Relaxed structures: In0.6875Ga0.3125As/InAs on In0.5Al0.5As(001)

Each layer is strained to the substrate's lattice, and an alloy is one quasirandom cell.

A superlattice of the two layers (As48Ga6In42), relaxed in r2SCAN:
96
Lattice="8.3099 0 0 0 8.3099 0 0 0 37.0598" pbc="T T T"
In 0.005 0.006 0.737
Ga 4.152 0.005 0.696
In 0.006 4.151 0.674
In 4.15 4.151 0.669
As 2.198 0.006 2.195
As 6.114 0.016 2.177
As 6.231 4.139 2.215
As 2.08 4.153 2.235
In 6.191 6.232 3.74
In 2.122 2.08 3.8
In 6.188 2.08 3.797
In 2.125 6.233 3.787
As 8.309 2.069 5.315
As 8.29 6.244 5.266
As 4.157 2.183 5.442
As 4.183 6.131 5.394
Ga 4.174 4.179 6.882
In 8.284 4.178 6.862
In 4.177 8.292 6.858
In 8.281 8.29 6.859
As 2.178 4.254 8.309
As 6.125 4.156 8.397
As 2.076 8.213 8.371
As 6.226 0.002 8.461
In 2.109 2.086 9.786
Ga 6.186 2.08 9.794
Ga 2.117 6.229 9.779
Ga 6.197 6.231 9.786
As 0.003 6.205 11.079
As 8.205 2.103 11.168
As 4.157 6.313 11.206
As 4.246 1.99 11.294
In 4.176 4.175 12.733
In 8.286 4.18 12.722
Ga 4.179 8.285 12.702
In 8.292 8.284 12.668
As 2.17 8.305 14.129
As 6.145 8.281 14.177
As 2.073 4.154 14.258
As 6.235 4.174 14.31
In 2.099 2.04 15.773
In 6.214 2.038 15.788
In 2.099 6.264 15.777
In 6.214 6.265 15.836
As 0.006 2.046 17.335
As 4.152 2.067 17.377
As 4.139 6.239 17.396
As 0.018 6.26 17.355
In 0.007 4.148 18.893
In 4.15 4.148 18.947
In 0.008 0.004 18.952
In 4.15 0.004 18.963
As 2.076 0.003 20.532
As 6.237 0.001 20.519
As 2.063 4.15 20.504
As 6.249 4.153 20.492
In 2.075 2.083 22.093
In 6.238 2.083 22.082
In 2.075 6.225 22.086
In 6.238 6.226 22.079
As 4.159 2.08 23.657
As 8.308 2.078 23.663
As 0 6.231 23.66
As 4.158 6.229 23.653
In 0 4.155 25.232
In 4.157 4.155 25.23
In 0 8.309 25.233
In 4.157 8.309 25.23
As 2.078 0 26.807
As 6.234 0 26.809
As 2.078 4.155 26.8
As 6.234 4.155 26.802
In 2.075 2.083 28.377
In 6.237 2.082 28.378
In 2.075 6.228 28.377
In 6.237 6.228 28.378
As 4.156 2.085 29.943
As 4.156 6.225 29.942
As 0.001 2.094 29.959
As 0.001 6.216 29.958
In 0 -0.001 31.505
In 4.157 0 31.498
In 4.156 4.156 31.524
In 0 4.156 31.564
As 6.23 -0.001 33.068
As 2.099 4.158 33.124
As 6.212 4.157 33.127
As 2.081 8.308 33.064
In 2.101 2.05 34.662
In 6.21 2.05 34.669
In 2.101 6.261 34.67
In 6.21 6.261 34.673
As 0.004 2.061 36.196
As 0.002 6.251 36.206
As 4.151 1.97 36.28
As 4.154 6.341 36.29
